Relaxed crystal structures

PbCeV2O8 (I-4m2), relaxed in r2SCAN:
{"group": "I-4m2", "cell": {"a": 7.375, "c": 6.433}, "sites": [["Pb", "2a", 0, 0, 0], ["Ce", "2c", 0, 0.5, 0.25], ["V", "2b", 0, 0, 0.5], ["V", "2d", 0, 0.5, 0.75], ["O", "8i", 0.1875, 0, 0.6583], ["O", "8i", 0.3287, 0, 0.0709]]}

V2MoO8 (Cm), relaxed in r2SCAN:
{"group": "Cm", "cell": {"a": 19.685, "b": 3.559, "c": 4.137, "beta": 90.87}, "sites": [["V", "2a", 0, 0, 0.095], ["V", "2a", 0.1776, 0, 0.1065], ["Mo", "2a", 0.811, 0, 0.905], ["O", "2a", -0.0032, 0, 0.4762], ["O", "2a", 0.4935, 0, -0.0022], ["O", "2a", 0.0938, 0, 0.021], ["O", "2a", 0.8971, 0, -0.0064], ["O", "2a", 0.1832, 0, 0.4907], ["O", "2a", 0.8086, 0, 0.4944], ["O", "2a", 0.2876, 0, 1.0123], ["O", "2a", 0.705, 0, 0.0062]]}

VReO6 (P4mm), relaxed in r2SCAN:
{"group": "P4mm", "cell": {"a": 5.11, "c": 4.159}, "sites": [["V", "1a", 0, 0, 0.096], ["Re", "1b", 0.5, 0.5, 0.916], ["O", "1a", 0, 0, 0.4752], ["O", "1b", 0.5, 0.5, 0.5063], ["O", "4d", 0.2516, 0.2516, -0.0019]]}

VReO6 (P1), relaxed in r2SCANh:
{"group": "P1", "cell": {"a": 4.991, "b": 5.02, "c": 4.157, "alpha": 90.4, "beta": 89.43, "gamma": 90.46}, "sites": [["V", "1a", 0.026, 0.01, 0.092], ["Re", "1a", 0.5156, 0.5033, 0.9064], ["O", "1a", 0.0081, 0.0137, 0.4693], ["O", "1a", 0.508, 0.5095, 0.4992], ["O", "1a", 0.2014, 0.3244, -0.002], ["O", "1a", 0.7001, 0.2132, -0.0184], ["O", "1a", 0.7958, 0.7169, -0.0127], ["O", "1a", 0.3033, 0.8129, 0.004]]}

VReO6 (I4), relaxed in r2SCAN:
{"group": "I4", "cell": {"a": 5.021, "c": 8.116}, "sites": [["V", "2a", 0, 0, 0.049], ["Re", "2a", 0, 0, 0.5411], ["O", "2a", 0, 0, 0.2464], ["O", "2a", 0, 0, 0.7492], ["O", "8c", 0.1939, 0.3072, 0.0034]]}

VTcO6 (P1), relaxed in r2SCAN:
{"group": "P1", "cell": {"a": 4.933, "b": 4.974, "c": 4.31, "alpha": 90.58, "beta": 89.33, "gamma": 90.43}, "sites": [["V", "1a", 0.025, 0.01, 0.092], ["Tc", "1a", 0.5165, 0.5015, 0.8931], ["O", "1a", 0.0061, 0.0131, 0.4586], ["O", "1a", 0.5082, 0.5076, 0.505], ["O", "1a", 0.196, 0.33, -0.0068], ["O", "1a", 0.6942, 0.2036, -0.0264], ["O", "1a", 0.8066, 0.7065, -0.0206], ["O", "1a", 0.3134, 0.8204, 0.0003]]}
